Relaxed structures from a DFT study of the reaction O-H* + SiMe3(NMe2) → O-SiMe3* + HNMe2 (first ligand exchange) on β-Si3N4(0001) with 6.0 OH and 6.0 NH per nm²

They can include metastable forms and reference structures, such as a clean host or a free molecule. Learned potentials proposed many of the starting structures, and made any amorphous part.

A slab (C3H44N60O9Si46), relaxed in r2SCAN+rVV10 with the first 60 atoms held:
162
Lattice="13.1581 0 0 -6.5791 11.3953 0 0 0 27.5" pbc="T T F"
H 10.907 0.976 6
H 6.859 1.361 6
H 1.971 1.461 6
H 4.328 4.775 6
H 0.28 5.159 6
H 8.55 5.26 6
H -2.251 8.573 6
H 6.859 8.958 6
H 1.971 9.058 6
H 4.546 1.866 6.36
H -0.657 2.727 6.36
H 9.269 3.005 6.359
H -2.033 5.664 6.36
H 5.922 6.525 6.36
H 2.689 6.803 6.359
H 4.546 9.463 6.36
H -0.657 10.323 6.36
H -3.89 10.602 6.359
N 8.772 0 7.197
Si 10.487 0.212 7.197
Si 7.731 1.379 7.197
Si 1.52 2.207 7.197
N -0.203 2.392 7.197
N 4.609 2.426 7.197
N 8.752 2.779 7.197
N 2.193 3.798 7.197
Si 3.908 4.011 7.197
Si 1.152 5.177 7.197
Si 8.099 6.006 7.197
N -1.97 6.225 7.197
N 6.376 6.191 7.197
N 2.173 6.577 7.197
N -4.386 7.597 7.197
Si -2.672 7.809 7.197
Si 7.731 8.975 7.197
Si 1.52 9.804 7.197
N -0.203 9.989 7.197
N 4.609 10.023 7.197
N -4.406 10.375 7.197
N 4.386 0 8.649
N 10.985 1.02 8.649
N 1.97 1.372 8.649
N 6.783 1.406 8.649
Si 5.059 1.591 8.649
Si -1.152 2.42 8.649
Si 9.251 3.586 8.649
N -2.193 3.799 8.649
N 4.406 4.818 8.649
N 0.203 5.205 8.649
N 8.549 5.171 8.649
Si -1.52 5.389 8.649
Si 5.427 6.218 8.649
Si 2.672 7.384 8.649
N 4.386 7.597 8.649
N -2.173 8.617 8.649
N 1.97 8.969 8.649
N 6.782 9.003 8.649
Si 5.059 9.188 8.649
Si -1.152 10.017 8.649
Si -3.908 11.183 8.649
N 8.772 -0.001 10.122
Si 10.493 0.198 10.098
Si 7.741 1.39 10.097
Si 1.509 2.211 10.101
N -0.218 2.395 10.102
N 4.614 2.411 10.097
N 8.769 2.788 10.099
N 2.193 3.802 10.117
Si 3.913 3.998 10.095
Si 1.16 5.191 10.097
Si 8.085 6.007 10.098
N -1.967 6.206 10.099
N 6.358 6.193 10.099
N 2.184 6.592 10.1
N -4.384 7.595 10.118
Si -2.665 7.796 10.1
Si 7.739 8.983 10.096
Si 1.501 9.806 10.099
N -0.224 9.995 10.102
N 4.613 10.004 10.099
N -4.399 10.389 10.099
N 6.8 1.43 11.548
N 4.416 4.795 11.546
N 0.217 5.23 11.547
N 8.52 5.168 11.548
N 6.793 8.992 11.539
N 10.998 0.992 11.55
N 1.957 1.388 11.555
Si 5.078 1.586 11.557
Si -1.16 2.402 11.566
Si 9.248 3.602 11.561
Si -1.505 5.389 11.564
Si 5.415 6.205 11.562
Si 2.662 7.406 11.563
N -2.162 8.589 11.553
N 1.938 8.975 11.552
Si 5.079 9.179 11.56
Si -1.173 10.004 11.567
Si -3.923 11.199 11.566
N 4.381 0.004 11.66
N -2.188 3.796 11.666
N 4.382 7.594 11.663
N -4.434 10.311 12.924
Si 10.469 0.218 13.015
Si 7.732 1.359 13.014
Si 1.543 2.212 13.022
N -0.164 2.415 12.983
N 4.57 2.448 12.965
N 8.765 2.729 12.966
Si 3.887 4.024 13.007
Si 1.15 5.163 13.01
Si 8.113 6.005 13.018
N -2.019 6.245 12.967
N 6.406 6.207 12.973
N 2.175 6.538 12.972
Si -2.699 7.829 13.025
Si 7.727 8.945 13.008
Si 1.53 9.815 13.019
N -0.172 10.022 12.971
N 4.565 10.037 12.966
N 2.189 3.807 13.131
N 8.764 7.583 13.148
N 8.771 0 13.151
H 4.102 1.815 13.611
H 9.537 2.633 13.626
H -0.462 3.154 13.62
H -2.487 5.624 13.627
H 2.946 6.444 13.632
H 6.111 6.932 13.628
H 4.106 9.415 13.63
H -0.487 10.722 13.642
H -3.913 10.529 13.764
H 11.854 1.415 14.188
H 6.014 1.979 14.198
H 8.449 4.217 14.234
H 5.262 5.204 14.23
H -0.569 5.751 14.23
H 1.863 8.035 14.244
H 6.031 9.56 14.239
O 10.943 1.093 14.31
O 6.743 1.345 14.314
O 2.087 1.375 14.293
O 4.348 4.883 14.319
O 0.165 5.119 14.314
O 8.632 5.168 14.32
O -2.224 8.659 14.344
O 6.744 8.906 14.315
H -1.311 8.975 14.267
O 2.052 8.984 14.323
H 4.594 0.896 15.995
Si 2.135 1.307 15.961
H -2.882 10.766 15.952
H -5.946 10.747 16.12
H -0.291 0.851 16.291
H 1.272 3.6 16.313
H 3.032 3.594 16.286
C 3.701 0.385 16.365
C 0.65 0.358 16.547
C 2.156 3.039 16.629
H 3.818 0.287 17.447
H 0.673 0.253 17.635
H 2.17 3.029 17.722

A slab (C3H44N60O9Si46), relaxed in r2SCAN+rVV10 with the first 60 atoms held:
162
Lattice="13.1581 0 0 -6.5791 11.3953 0 0 0 27.5" pbc="T T F"
H 10.907 0.976 6
H 6.859 1.361 6
H 1.971 1.461 6
H 4.328 4.775 6
H 0.28 5.159 6
H 8.55 5.26 6
H -2.251 8.573 6
H 6.859 8.958 6
H 1.971 9.058 6
H 4.546 1.866 6.36
H -0.657 2.727 6.36
H 9.269 3.005 6.359
H -2.033 5.664 6.36
H 5.922 6.525 6.36
H 2.689 6.803 6.359
H 4.546 9.463 6.36
H -0.657 10.323 6.36
H -3.89 10.602 6.359
N 8.772 0 7.197
Si 10.487 0.212 7.197
Si 7.731 1.379 7.197
Si 1.52 2.207 7.197
N -0.203 2.392 7.197
N 4.609 2.426 7.197
N 8.752 2.779 7.197
N 2.193 3.798 7.197
Si 3.908 4.011 7.197
Si 1.152 5.177 7.197
Si 8.099 6.006 7.197
N -1.97 6.225 7.197
N 6.376 6.191 7.197
N 2.173 6.577 7.197
N -4.386 7.597 7.197
Si -2.672 7.809 7.197
Si 7.731 8.975 7.197
Si 1.52 9.804 7.197
N -0.203 9.989 7.197
N 4.609 10.023 7.197
N -4.406 10.375 7.197
N 4.386 0 8.649
N 10.985 1.02 8.649
N 1.97 1.372 8.649
N 6.783 1.406 8.649
Si 5.059 1.591 8.649
Si -1.152 2.42 8.649
Si 9.251 3.586 8.649
N -2.193 3.799 8.649
N 4.406 4.818 8.649
N 0.203 5.205 8.649
N 8.549 5.171 8.649
Si -1.52 5.389 8.649
Si 5.427 6.218 8.649
Si 2.672 7.384 8.649
N 4.386 7.597 8.649
N -2.173 8.617 8.649
N 1.97 8.969 8.649
N 6.782 9.003 8.649
Si 5.059 9.188 8.649
Si -1.152 10.017 8.649
Si -3.908 11.183 8.649
N 8.773 0 10.122
Si 10.494 0.198 10.098
Si 7.741 1.39 10.097
Si 1.509 2.211 10.101
N -0.218 2.396 10.102
N 4.614 2.411 10.098
N 8.769 2.788 10.099
N 2.193 3.802 10.117
Si 3.913 3.998 10.096
Si 1.16 5.191 10.096
Si 8.085 6.006 10.098
N -1.968 6.206 10.098
N 6.358 6.191 10.099
N 2.185 6.591 10.1
N -4.384 7.594 10.117
Si -2.665 7.796 10.1
Si 7.74 8.983 10.096
Si 1.502 9.807 10.098
N -0.224 9.996 10.102
N 4.613 10.005 10.099
N -4.399 10.39 10.1
N 6.8 1.428 11.549
N 4.415 4.794 11.548
N 0.217 5.231 11.546
N 8.52 5.168 11.548
N 1.941 8.974 11.55
N 6.793 8.989 11.537
N 10.999 0.993 11.551
N 1.956 1.389 11.558
Si 5.077 1.585 11.558
Si -1.161 2.404 11.566
Si 9.247 3.601 11.562
Si -1.505 5.39 11.564
Si 5.415 6.203 11.563
Si 2.664 7.406 11.562
N -2.164 8.591 11.552
Si 5.08 9.178 11.559
Si -1.172 10.004 11.567
Si -3.925 11.198 11.569
N 4.38 0.003 11.663
N -2.189 3.797 11.666
N 4.383 7.594 11.662
N -4.445 10.315 12.926
Si 10.474 0.217 13.017
Si 7.733 1.356 13.014
Si 1.541 2.214 13.023
N -0.166 2.419 12.983
N 4.57 2.448 12.965
N 8.763 2.729 12.968
Si 3.886 4.023 13.009
Si 1.149 5.167 13.008
Si 8.112 6.004 13.018
N -2.019 6.247 12.967
N 6.406 6.203 12.974
N 2.178 6.538 12.97
Si -2.7 7.831 13.024
Si 7.724 8.943 13.007
Si 1.534 9.815 13.017
N -0.168 10.021 12.969
N 4.57 10.037 12.965
N 8.775 -0.001 13.15
N 2.187 3.809 13.134
N 8.764 7.583 13.145
H 4.115 1.816 13.621
H 9.535 2.633 13.627
H -0.462 3.162 13.618
H -2.488 5.626 13.626
H 2.949 6.443 13.63
H 6.11 6.927 13.63
H 4.116 9.414 13.632
H -0.481 10.723 13.638
H -3.934 10.538 13.771
H 11.858 1.419 14.187
H 6.02 1.96 14.23
H 8.451 4.218 14.233
H 5.255 5.197 14.247
H -0.574 5.766 14.212
H 1.865 8.033 14.241
O 10.952 1.085 14.315
O 6.751 1.326 14.318
O 2.077 1.379 14.301
O 4.341 4.877 14.326
O 0.16 5.135 14.308
O 8.634 5.168 14.319
O -2.227 8.665 14.342
O 6.743 8.886 14.313
H -1.311 8.974 14.267
O 2.054 8.982 14.322
H 6.044 9.557 14.264
H 4.402 0.431 15.984
Si 2.108 1.396 15.971
H 4.447 2.196 16.145
H 1.897 3.849 16.249
H -5.013 10.37 16.185
H -6.468 11.364 16.243
H 0.31 3.086 16.284
C 3.906 1.292 16.441
C 1.35 2.971 16.599
C -5.422 11.31 16.559
H 4.022 1.192 17.523
H 1.361 2.981 17.692
H -5.415 11.262 17.651

A slab (C3H44N60O9Si46), relaxed in r2SCAN+rVV10 with the first 60 atoms held:
162
Lattice="13.1581 0 0 -6.5791 11.3953 0 0 0 27.5" pbc="T T F"
H 10.907 0.976 6
H 6.859 1.361 6
H 1.971 1.461 6
H 4.328 4.775 6
H 0.28 5.159 6
H 8.55 5.26 6
H -2.251 8.573 6
H 6.859 8.958 6
H 1.971 9.058 6
H 4.546 1.866 6.36
H -0.657 2.727 6.36
H 9.268 3.005 6.359
H -2.033 5.664 6.36
H 5.922 6.525 6.36
H 2.69 6.803 6.359
H 4.546 9.463 6.36
H -0.657 10.323 6.36
H -3.89 10.602 6.359
N 8.772 0 7.197
Si 10.487 0.212 7.197
Si 7.731 1.378 7.197
Si 1.52 2.207 7.197
N -0.203 2.392 7.197
N 4.609 2.426 7.197
N 8.752 2.779 7.197
N 2.193 3.798 7.197
Si 3.908 4.011 7.197
Si 1.152 5.177 7.197
Si 8.099 6.006 7.197
N -1.97 6.225 7.197
N 6.376 6.19 7.197
N 2.173 6.577 7.197
N -4.386 7.597 7.197
Si -2.672 7.809 7.197
Si 7.731 8.975 7.197
Si 1.52 9.804 7.197
N -0.203 9.989 7.197
N 4.609 10.023 7.197
N -4.406 10.375 7.197
N 4.386 0 8.649
N 10.985 1.02 8.649
N 1.97 1.372 8.649
N 6.782 1.406 8.649
Si 5.059 1.591 8.649
Si -1.152 2.42 8.649
Si 9.251 3.586 8.649
N -2.193 3.798 8.649
N 4.406 4.818 8.649
N 0.203 5.205 8.649
N 8.549 5.171 8.649
Si -1.52 5.39 8.649
Si 5.427 6.218 8.649
Si 2.672 7.384 8.649
N 4.386 7.597 8.649
N -2.173 8.617 8.649
N 1.97 8.969 8.649
N 6.782 9.003 8.649
Si 5.059 9.188 8.649
Si -1.152 10.017 8.649
Si -3.908 11.183 8.649
N 8.772 0 10.122
Si 10.493 0.198 10.099
Si 7.74 1.39 10.098
Si 1.509 2.211 10.101
N -0.218 2.396 10.102
N 4.614 2.411 10.098
N 8.769 2.789 10.099
N 2.193 3.802 10.118
Si 3.913 3.998 10.095
Si 1.159 5.191 10.097
Si 8.085 6.007 10.099
N -1.967 6.206 10.099
N 6.359 6.192 10.099
N 2.183 6.591 10.1
N -4.384 7.595 10.118
Si -2.664 7.796 10.101
Si 7.739 8.983 10.096
Si 1.501 9.807 10.098
N -0.224 9.996 10.102
N 4.612 10.005 10.099
N -4.399 10.389 10.099
N 6.799 1.429 11.549
N 4.414 4.797 11.544
N 0.217 5.229 11.548
N 8.521 5.168 11.549
N 6.791 8.988 11.536
N 10.999 0.993 11.551
N 1.96 1.39 11.555
Si 5.077 1.587 11.559
Si -1.158 2.403 11.568
Si 9.248 3.601 11.563
Si -1.505 5.389 11.565
Si 5.415 6.205 11.561
Si 2.661 7.405 11.563
N -2.164 8.591 11.553
N 1.939 8.974 11.551
Si 5.078 9.178 11.558
Si -1.173 10.005 11.567
Si -3.924 11.198 11.568
N 4.381 0.005 11.663
N -2.188 3.796 11.668
N 4.381 7.594 11.662
N -4.446 10.315 12.922
Si 10.471 0.217 13.015
Si 7.732 1.358 13.015
Si 1.547 2.21 13.023
N -0.16 2.413 12.983
N 4.573 2.455 12.965
N 8.762 2.729 12.968
Si 3.887 4.028 13.007
Si 1.149 5.164 13.011
Si 8.114 6.006 13.018
N -2.02 6.247 12.967
N 6.408 6.207 12.972
N 2.174 6.538 12.971
Si -2.699 7.832 13.026
Si 7.723 8.944 13.007
Si 1.532 9.815 13.017
N -0.17 10.022 12.969
N 4.567 10.036 12.965
N 2.189 3.807 13.141
N 8.764 7.585 13.149
N 8.773 -0.001 13.15
H 4.118 1.826 13.624
H 9.533 2.636 13.63
H -0.461 3.145 13.628
H -2.485 5.626 13.629
H 2.947 6.443 13.63
H 6.111 6.932 13.626
H 4.102 9.413 13.625
H -0.484 10.722 13.64
H -3.96 10.556 13.777
H 11.855 1.416 14.193
H 6.028 1.981 14.229
H 8.447 4.222 14.242
H 5.259 5.216 14.229
H -0.567 5.758 14.236
H 1.864 8.035 14.244
H 6.017 9.552 14.224
O 10.946 1.086 14.314
O 6.747 1.333 14.319
O 2.093 1.362 14.289
O 4.343 4.9 14.312
O 0.167 5.125 14.318
O 8.633 5.171 14.322
O -2.22 8.661 14.344
O 6.735 8.903 14.31
H -1.305 8.972 14.262
O 2.054 8.984 14.322
Si 2.093 1.35 15.961
H -5.327 10.411 16.124
H -3.564 10.442 16.108
H 4.539 1.685 16.202
H 0.497 3.237 16.154
H 3.697 3.244 16.156
H -0.347 1.682 16.294
C 3.639 2.217 16.525
C -4.453 10.962 16.478
C 0.565 2.224 16.559
H 0.578 2.31 17.649
H 3.674 2.256 17.617
H -4.434 10.887 17.569

A slab (C3H44N60O9Si46), relaxed in r2SCAN+rVV10 with the first 60 atoms held:
162
Lattice="13.1581 0 0 -6.5791 11.3953 0 0 0 27.5" pbc="T T F"
H 10.907 0.976 6
H 6.859 1.361 6
H 1.971 1.461 6
H 4.328 4.775 6
H 0.28 5.159 6
H 8.55 5.26 6
H -2.251 8.573 6
H 6.859 8.958 6
H 1.971 9.058 6
H 4.546 1.866 6.36
H -0.657 2.727 6.36
H 9.268 3.005 6.359
H -2.033 5.664 6.36
H 5.922 6.525 6.36
H 2.69 6.803 6.359
H 4.546 9.463 6.36
H -0.657 10.323 6.36
H -3.89 10.602 6.359
N 8.772 0 7.197
Si 10.487 0.212 7.197
Si 7.731 1.378 7.197
Si 1.52 2.207 7.197
N -0.203 2.392 7.197
N 4.609 2.426 7.197
N 8.752 2.779 7.197
N 2.193 3.798 7.197
Si 3.908 4.011 7.197
Si 1.152 5.177 7.197
Si 8.099 6.006 7.197
N -1.97 6.225 7.197
N 6.376 6.19 7.197
N 2.173 6.577 7.197
N -4.386 7.597 7.197
Si -2.672 7.809 7.197
Si 7.731 8.975 7.197
Si 1.52 9.804 7.197
N -0.203 9.989 7.197
N 4.609 10.023 7.197
N -4.406 10.375 7.197
N 4.386 0 8.649
N 10.985 1.02 8.649
N 1.97 1.372 8.649
N 6.782 1.406 8.649
Si 5.059 1.591 8.649
Si -1.152 2.42 8.649
Si 9.251 3.586 8.649
N -2.193 3.798 8.649
N 4.406 4.818 8.649
N 0.203 5.205 8.649
N 8.549 5.171 8.649
Si -1.52 5.39 8.649
Si 5.427 6.218 8.649
Si 2.672 7.384 8.649
N 4.386 7.597 8.649
N -2.173 8.617 8.649
N 1.97 8.969 8.649
N 6.782 9.003 8.649
Si 5.059 9.188 8.649
Si -1.152 10.017 8.649
Si -3.908 11.183 8.649
Si 10.496 0.198 10.098
Si 7.74 1.385 10.099
Si 1.51 2.21 10.103
N -0.218 2.396 10.1
N 4.618 2.416 10.1
N 8.765 2.788 10.101
N 2.19 3.801 10.113
Si 3.909 4.003 10.095
Si 1.159 5.191 10.097
Si 8.083 6.007 10.098
N -1.969 6.205 10.098
N 6.358 6.193 10.099
N 2.181 6.594 10.1
N -4.384 7.595 10.12
Si -2.665 7.795 10.1
Si 7.741 8.986 10.097
Si 1.504 9.805 10.097
N -0.22 9.993 10.099
N 4.616 10.006 10.1
N -4.396 10.39 10.1
N 2.197 11.394 10.124
N 4.385 4.821 11.536
N 0.215 5.233 11.548
N 8.519 5.168 11.549
N 1.944 8.975 11.549
N 6.797 8.994 11.542
N 11.002 0.994 11.55
N 1.962 1.39 11.556
N 6.802 1.406 11.557
Si 5.075 1.593 11.564
Si -1.153 2.405 11.567
Si 9.247 3.603 11.561
Si -1.506 5.388 11.563
Si 5.41 6.206 11.559
Si 2.665 7.403 11.562
N -2.161 8.587 11.551
Si 5.085 9.18 11.56
Si -1.173 10.003 11.559
Si -3.915 11.204 11.568
N 4.389 0.003 11.654
N -2.191 3.795 11.667
N 4.383 7.6 11.663
N 4.599 2.493 12.928
N -4.426 10.314 12.924
Si 10.485 0.216 13.013
Si 7.739 1.354 13.002
Si 1.561 2.214 13.028
N -0.154 2.419 12.977
N 8.763 2.726 12.972
Si 3.89 4.03 13.004
Si 1.148 5.167 13.011
Si 8.109 6.008 13.017
N -2.021 6.243 12.967
N 6.405 6.209 12.967
N 2.17 6.547 12.977
Si -2.698 7.828 13.023
Si 7.733 8.95 13.011
Si 1.537 9.812 13.011
N -0.166 10.014 12.963
N 4.577 10.037 12.969
N 2.191 3.816 13.132
N 8.766 7.584 13.151
N 2.206 11.392 13.156
H 9.549 2.624 13.614
H -0.451 3.158 13.615
H -2.492 5.622 13.624
H 2.947 6.44 13.629
H 6.1 6.922 13.63
H 4.119 9.414 13.633
H -0.504 10.709 13.625
H 4.696 1.989 13.8
H -3.928 10.558 13.77
H 11.859 1.422 14.191
H 8.436 4.215 14.214
H -0.576 5.754 14.222
H 1.868 8.037 14.24
H 6.045 9.573 14.247
O 10.949 1.093 14.312
O 6.727 1.327 14.31
O 2.042 1.37 14.311
O 4.342 4.886 14.323
O 0.162 5.127 14.315
H 5.267 5.176 14.253
O 8.623 5.163 14.317
O -2.21 8.653 14.343
O 6.756 8.916 14.322
H -1.295 8.959 14.25
O 2.046 8.989 14.327
H 7.157 1.008 15.109
H 4.6 0.881 15.897
H -2.878 10.749 15.917
Si 2.161 1.313 15.964
H -5.95 10.781 16.186
C 3.73 0.37 16.322
H 3.113 3.582 16.264
H -0.253 0.906 16.386
H 1.356 3.62 16.354
C 0.683 0.39 16.614
C 2.24 3.042 16.638
H 3.895 0.285 17.398
H 0.739 0.283 17.7
H 2.293 3.028 17.73
